Relaxed point defects in Al4CON2 (I-42m)

Each is one defect in a periodic cell, named by the atoms that it adds and removes. Nearby atoms may have rearranged, and its site needn't be the most stable one. Unless it was free, the lattice is the bulk crystal's, which may come from another functional.

One N vacancy (Al40C10N19O10, charge -1), loosely relaxed in HSE06:
79
Lattice="-8.7817 4.3908 0 -4.3908 -8.7817 0 4.3908 0 8.9591" pbc="T T T"
C -4.387 -8.762 0.001
O -6.577 -6.583 0.018
Al -9.827 -5.448 1.135
Al -7.72 -3.303 1.137
Al -3.312 -3.308 1.12
Al -9.875 -1.074 1.102
Al -5.463 -1.067 1.133
Al -7.707 1.083 1.147
Al -3.337 1.061 1.141
Al -5.414 -5.42 1.17
Al -1.054 -1.035 1.201
Al -3.555 -7.864 1.484
N -6.599 -4.378 2.233
N -2.182 -4.361 2.218
N -8.778 -2.166 2.23
N -4.41 -2.215 2.226
N -6.575 0.007 2.235
N -2.304 -0.049 2.229
N -8.773 2.174 2.248
N -4.386 2.193 2.234
N -10.884 -4.414 2.256
Al -7.627 -5.543 3.313
Al -3.305 -5.463 3.27
Al -9.889 -3.259 3.315
Al -5.523 -3.269 3.329
Al -1.119 -3.259 3.33
Al -7.656 -1.106 3.324
Al -3.313 -1.145 3.339
Al 1.071 -1.044 3.338
Al -1.029 0.889 3.319
Al -5.526 1.148 3.331
C -6.482 -6.636 4.399
C -2.261 -6.594 4.431
O -8.756 -4.39 4.474
O -4.395 -4.368 4.488
O -0.011 -4.395 4.474
C -6.583 -2.182 4.473
C -2.199 -2.19 4.484
O -4.396 0.011 4.481
C -6.606 2.221 4.471
O 0 -0.079 4.715
Al -5.492 -5.523 5.607
Al -1.149 -5.519 5.593
Al -7.654 -3.265 5.615
Al -3.275 -3.262 5.625
Al 1.123 -3.256 5.625
Al -5.513 -1.11 5.628
Al -3.233 1.128 5.589
Al -5.511 3.28 5.614
Al -3.286 -7.675 5.653
Al -1.136 -1.152 5.689
N -4.387 -6.572 6.734
N -0.011 -6.578 6.69
N -6.573 -4.393 6.697
N -2.2 -4.398 6.704
N -4.389 -2.191 6.712
N -0.003 -2.221 6.744
N -6.578 0.018 6.708
N -2.214 0.007 6.726
N 2.219 0.011 6.731
N -4.355 2.217 6.691
Al -1.059 -7.694 7.821
Al -3.312 -5.458 7.821
Al -5.483 -3.295 7.826
Al -1.079 -3.333 7.809
Al -7.686 -1.086 7.812
Al -3.335 -1.06 7.811
Al 1.083 -1.074 7.811
Al -5.448 1.094 7.801
Al -1.083 1.081 7.807
Al -3.309 3.347 7.813
C -4.379 -4.376 8.941
C 0.01 -4.387 8.932
O 2.195 -2.196 8.938
O -6.527 -2.125 8.873
C -0.01 0.001 8.934
O -2.198 -2.193 8.951
C -4.382 0.024 8.954
O -2.187 2.213 8.955

One N vacancy (Al40C10N19O10, charge -3), loosely relaxed in HSE06:
79
Lattice="-8.7817 4.3908 0 -4.3908 -8.7817 0 4.3908 0 8.9591" pbc="T T T"
Al -9.845 -5.435 1.117
Al -7.728 -3.339 1.122
Al -9.86 -1.067 1.087
Al -5.464 -1.083 1.143
Al -7.708 1.087 1.146
Al -3.324 1.067 1.088
Al -3.327 -3.347 1.199
Al -1.059 -1.051 1.198
Al -3.638 -7.832 1.455
Al -5.145 -5.352 1.477
N -10.913 -4.395 2.223
N -6.652 -4.376 2.225
N -2.07 -4.341 2.221
N -8.777 -2.177 2.207
N -4.412 -2.177 2.242
N -2.319 -0.056 2.215
N -6.586 -0.002 2.232
N -8.755 2.177 2.247
N -4.403 2.183 2.201
Al -7.64 -5.546 3.274
Al -3.342 -5.307 3.288
Al -5.448 -3.374 3.314
Al -1.075 -3.253 3.337
Al -9.932 -3.228 3.282
Al -7.641 -1.148 3.314
Al -3.31 -1.144 3.337
Al 1.054 -1.01 3.312
Al -1.043 0.926 3.265
Al -5.534 1.148 3.309
C -6.495 -6.62 4.387
C -2.288 -6.548 4.41
C -6.617 2.226 4.447
O -8.787 -4.385 4.456
C -6.557 -2.225 4.457
C -2.192 -2.201 4.488
O -8.769 -0.015 4.481
O -4.401 0.012 4.475
O -4.39 -4.314 4.725
O -0.004 -0.074 4.715
Al -3.292 -7.659 5.638
Al -5.499 -5.514 5.628
Al -1.154 -5.522 5.6
Al -7.664 -3.276 5.603
Al -5.52 -1.126 5.623
Al -7.653 1.132 5.617
Al -3.236 1.133 5.57
Al -5.522 3.286 5.593
Al -3.254 -3.246 5.692
Al -1.126 -1.154 5.684
N -4.411 -6.588 6.722
N -6.603 -4.399 6.702
N -2.173 -4.398 6.732
N -8.795 -2.197 6.683
N -4.377 -2.158 6.726
N 0 -2.233 6.741
N -6.581 0.016 6.695
N -2.213 0.009 6.705
N 2.204 -0.004 6.704
N -4.371 2.204 6.662
Al -1.088 -7.694 7.827
Al -3.303 -5.494 7.816
Al 1.085 -5.484 7.817
Al -1.053 -3.355 7.839
Al -5.486 -3.293 7.798
Al 1.082 -1.087 7.814
Al -3.321 -1.048 7.81
Al -5.458 1.095 7.8
Al -1.081 1.069 7.797
Al -3.334 3.331 7.798
O -2.312 -6.698 8.819
O -6.483 -2.1 8.812
C -4.395 -4.385 8.905
O 2.2 -2.195 8.93
C -4.366 0.037 8.939
C -0.036 -0.026 8.927
O -2.189 2.204 8.943
C -4.413 4.361 8.937
C 0.034 -4.393 8.955
O -2.207 -2.202 8.952

One N vacancy (Al40C10N19O10, charge -2, atomic moments summing to 0.3 μB), loosely relaxed in HSE06:
79
Lattice="-8.7817 4.3908 0 -4.3908 -8.7817 0 4.3908 0 8.9591" pbc="T T T"
Al -9.831 -5.45 1.123
Al -7.728 -3.322 1.127
Al -3.319 -3.332 1.148
Al -9.871 -1.075 1.087
Al -5.458 -1.077 1.135
Al -7.706 1.082 1.143
Al -3.321 1.065 1.125
Al -1.056 -1.048 1.196
Al -5.295 -5.397 1.297
Al -3.585 -7.858 1.468
N -10.895 -4.42 2.238
N -6.636 -4.381 2.224
N -2.13 -4.354 2.209
N -8.778 -2.171 2.214
N -4.411 -2.208 2.23
N -2.305 -0.057 2.227
N -6.578 0 2.23
N -8.765 2.172 2.245
N -4.391 2.184 2.221
Al -3.353 -5.409 3.232
Al -7.637 -5.544 3.299
Al -5.495 -3.326 3.321
Al -1.104 -3.263 3.327
Al -9.916 -3.243 3.29
Al -3.311 -1.154 3.335
Al -7.651 -1.127 3.316
Al 1.071 -1.04 3.325
Al -1.03 0.898 3.301
Al -5.529 1.145 3.32
C -6.484 -6.631 4.39
C -2.286 -6.57 4.404
O -8.773 -4.389 4.463
C -6.573 -2.204 4.461
C -2.193 -2.198 4.484
O -8.781 -0.009 4.474
O -4.396 0.006 4.473
C -6.607 2.22 4.463
O -4.398 -4.335 4.601
O -0.001 -0.079 4.709
Al -3.285 -7.665 5.64
Al -5.486 -5.518 5.613
Al -1.157 -5.524 5.584
Al -7.658 -3.275 5.605
Al -3.268 -3.261 5.649
Al -5.515 -1.121 5.621
Al -7.654 1.131 5.622
Al -3.231 1.127 5.576
Al -5.514 3.284 5.606
Al -1.129 -1.156 5.683
N -4.388 -6.581 6.732
N -6.585 -4.401 6.693
N -2.185 -4.401 6.711
N -8.797 -2.195 6.677
N -4.379 -2.178 6.713
N 0.001 -2.223 6.741
N -6.576 0.014 6.698
N -2.209 0.006 6.713
N 2.214 0.011 6.72
N -4.36 2.207 6.673
Al -1.064 -7.692 7.828
Al -3.295 -5.474 7.824
Al -5.482 -3.297 7.803
Al -1.066 -3.344 7.814
Al -7.689 -1.093 7.802
Al -3.326 -1.057 7.806
Al 1.088 -1.08 7.811
Al -5.45 1.092 7.795
Al -1.076 1.073 7.8
Al -3.316 3.335 7.801
O -6.497 -2.113 8.822
O -2.203 -6.608 8.949
C -4.387 -4.384 8.92
C 0.023 -4.392 8.929
O -2.199 -2.198 8.948
O 2.197 -2.2 8.93
C -4.372 0.027 8.943
C -0.011 -0.008 8.933
O -2.183 2.204 8.944
C -4.396 4.377 8.947
